Relaxed structures from a DFT study of MoF2 adsorbed on Mo(110) precovered with 10.7 C per nm²

They can include metastable forms and reference structures, such as a clean host or a free molecule. Learned potentials proposed many of the starting structures, and made any amorphous part.

A slab (C12F2Mo65), relaxed in rev-vdW-DF2 with the first 32 atoms held:
79
Lattice="10.9074 0 0 -3.6358 10.2836 0 0 0 22.5" pbc="T T F"
Mo 0 0 6
Mo 2.727 0 6
Mo 5.454 0 6
Mo 8.181 0 6
Mo -0.909 2.571 6
Mo 1.818 2.571 6
Mo 4.545 2.571 6
Mo 7.272 2.571 6
Mo -1.818 5.142 6
Mo 0.909 5.142 6
Mo 3.636 5.142 6
Mo 6.363 5.142 6
Mo -2.727 7.713 6
Mo 0 7.713 6
Mo 2.727 7.713 6
Mo 5.454 7.713 6
Mo 0.909 1.285 8.226
Mo 3.636 1.285 8.226
Mo 6.363 1.285 8.226
Mo 9.089 1.285 8.226
Mo 0 3.856 8.226
Mo 2.727 3.856 8.226
Mo 5.454 3.856 8.226
Mo 8.181 3.856 8.226
Mo -0.909 6.427 8.226
Mo 1.818 6.427 8.226
Mo 4.545 6.427 8.226
Mo 7.272 6.427 8.226
Mo -1.818 8.998 8.226
Mo 0.909 8.998 8.226
Mo 3.636 8.998 8.226
Mo 6.363 8.998 8.226
Mo 5.38 0.04 10.307
Mo 1.812 2.559 10.402
Mo 9.952 2.579 10.391
Mo 9.07 5.1 10.403
Mo 8.198 7.62 10.42
Mo 0.01 7.697 10.449
Mo 5.525 7.773 10.41
Mo -3.573 10.281 10.388
Mo 4.467 2.535 10.532
Mo 0.947 5.113 10.492
Mo 3.687 5.162 10.545
Mo 6.412 5.189 10.516
Mo -0.912 10.253 10.514
Mo 7.189 2.621 10.593
Mo 2.778 7.742 10.598
Mo 4.479 10.273 10.574
C 9.545 0.962 11.725
C 2.921 9.494 11.869
C 1.141 0.14 12.281
C 0.781 4.77 12.573
Mo -0.708 6.211 12.556
Mo 5.782 1.114 12.674
Mo 0.273 1.946 12.695
Mo 2.528 3.587 12.693
Mo 5.436 3.938 12.676
Mo 5.083 6.709 12.695
Mo 0.957 8.951 12.664
Mo 6.47 9.383 12.724
C 7.1 2.657 12.841
Mo -1.878 8.539 12.771
Mo 8.364 4.252 12.861
C 3.741 5.202 12.882
Mo 2.128 6.417 12.866
C 6.812 5.59 12.951
Mo 2.943 0.757 13.127
C 4.194 2.338 13.075
Mo 8.539 1.387 13.394
Mo 3.649 8.828 13.587
C 9.754 2.862 14.044
C 5.719 8.058 14.09
Mo 7.511 7.082 14.168
C -0.532 9.317 14.205
C 1.948 7.967 14.339
Mo 0.01 4.375 14.352
Mo 0.012 7.484 14.747
F -2.093 7.132 15.716
F 0.267 5.652 15.93

A slab (C12F2Mo65), relaxed in rev-vdW-DF2 with the first 32 atoms held:
79
Lattice="10.9074 0 0 -3.6358 10.2836 0 0 0 22.5" pbc="T T F"
Mo 0 0 6
Mo 2.727 0 6
Mo 5.454 0 6
Mo 8.181 0 6
Mo -0.909 2.571 6
Mo 1.818 2.571 6
Mo 4.545 2.571 6
Mo 7.272 2.571 6
Mo -1.818 5.142 6
Mo 0.909 5.142 6
Mo 3.636 5.142 6
Mo 6.363 5.142 6
Mo -2.727 7.713 6
Mo 0 7.713 6
Mo 2.727 7.713 6
Mo 5.454 7.713 6
Mo 0.909 1.285 8.226
Mo 3.636 1.285 8.226
Mo 6.363 1.285 8.226
Mo 9.089 1.285 8.226
Mo 0 3.856 8.226
Mo 2.727 3.856 8.226
Mo 5.454 3.856 8.226
Mo 8.181 3.856 8.226
Mo -0.909 6.427 8.226
Mo 1.818 6.427 8.226
Mo 4.545 6.427 8.226
Mo 7.272 6.427 8.226
Mo -1.818 8.998 8.226
Mo 0.909 8.998 8.226
Mo 3.636 8.998 8.226
Mo 6.363 8.998 8.226
Mo 5.398 0.053 10.329
Mo 1.794 2.521 10.37
Mo 9.919 2.533 10.434
Mo 9.065 5.116 10.408
Mo 0.034 7.681 10.417
Mo 8.188 7.658 10.419
Mo 5.515 7.776 10.434
Mo -0.899 10.245 10.429
Mo -3.534 10.273 10.436
Mo 4.447 2.531 10.544
Mo 3.675 5.179 10.534
Mo 6.379 5.21 10.48
Mo 8.149 0.049 10.612
Mo 7.176 2.621 10.558
Mo 0.91 5.072 10.562
Mo 2.785 7.732 10.581
C 9.741 0.941 11.881
C 2.948 9.475 11.878
C 7.149 2.721 12.649
Mo 2.611 3.627 12.597
Mo 5.46 3.984 12.645
Mo -0.77 6.332 12.562
Mo 0.923 8.947 12.579
Mo 6.432 9.295 12.646
Mo 0.223 2.487 12.735
C 0.761 4.693 12.741
Mo 5.075 6.721 12.742
Mo -1.988 8.665 12.652
Mo 2.852 0.862 12.831
Mo 5.888 1.091 12.811
C 4.239 2.324 12.894
Mo 8.329 4.364 12.886
C 3.747 5.243 12.915
Mo 2.063 6.415 12.882
C 6.764 5.631 13.1
Mo 8.547 1.552 13.461
Mo 3.589 8.957 13.725
C -0.634 9.486 14.006
C 5.668 8.105 14.115
C 9.652 3.061 14.192
Mo 7.494 7.165 14.196
C 1.872 7.95 14.292
C 7.165 0.457 14.426
Mo -0.229 4.675 14.473
Mo -0.088 7.703 14.724
F -2.11 7.461 15.734
F 0.142 5.945 16.022

A slab (C12Mo64), relaxed in rev-vdW-DF2 with the first 32 atoms held:
76
Lattice="10.9074 0 0 -3.6358 10.2836 0 0 0 22.5" pbc="T T F"
Mo 0 0 6
Mo 2.727 0 6
Mo 5.454 0 6
Mo 8.181 0 6
Mo -0.909 2.571 6
Mo 1.818 2.571 6
Mo 4.545 2.571 6
Mo 7.272 2.571 6
Mo -1.818 5.142 6
Mo 0.909 5.142 6
Mo 3.636 5.142 6
Mo 6.363 5.142 6
Mo -2.727 7.713 6
Mo 0 7.713 6
Mo 2.727 7.713 6
Mo 5.454 7.713 6
Mo 0.909 1.285 8.226
Mo 3.636 1.285 8.226
Mo 6.363 1.285 8.226
Mo 9.089 1.285 8.226
Mo 0 3.856 8.226
Mo 2.727 3.856 8.226
Mo 5.454 3.856 8.226
Mo 8.181 3.856 8.226
Mo -0.909 6.427 8.226
Mo 1.818 6.427 8.226
Mo 4.545 6.427 8.226
Mo 7.272 6.427 8.226
Mo -1.818 8.998 8.226
Mo 0.909 8.998 8.226
Mo 3.636 8.998 8.226
Mo 6.363 8.998 8.226
Mo 0.052 0.03 10.322
Mo 5.363 0.015 10.317
Mo 1.796 2.563 10.421
Mo 9.935 2.577 10.412
Mo 9.092 5.118 10.421
Mo 5.54 7.777 10.379
Mo 4.455 2.518 10.537
Mo 0.945 5.115 10.498
Mo 3.697 5.152 10.523
Mo 6.423 5.178 10.491
Mo -2.702 7.646 10.457
Mo 0.007 7.69 10.5
Mo -0.911 10.227 10.525
Mo 7.188 2.616 10.578
Mo 2.776 7.745 10.596
Mo 4.469 10.267 10.568
C 9.579 0.9 11.705
C 2.922 9.507 11.843
C 1.179 0.015 12.165
C 0.825 4.888 12.6
Mo -0.753 6.171 12.584
Mo 5.128 6.703 12.634
Mo 6.551 9.304 12.633
Mo 5.755 1.11 12.655
Mo 0.297 1.857 12.704
Mo 2.497 3.62 12.705
Mo 5.442 3.921 12.657
C 7.085 2.633 12.834
C 3.774 5.212 12.834
Mo 2.191 6.448 12.847
Mo 8.385 4.204 12.851
C 6.832 5.539 12.892
Mo -1.774 8.496 12.919
Mo 1.039 8.908 12.86
Mo 2.866 0.846 13.084
C 4.178 2.36 13.059
Mo 8.541 1.367 13.331
Mo 3.838 8.926 13.532
C 9.751 2.766 14.046
Mo 7.438 6.995 14.106
C 5.749 8.07 14.097
C -0.467 9.451 14.082
C 2.281 7.963 14.19
Mo 0.095 4.192 14.286
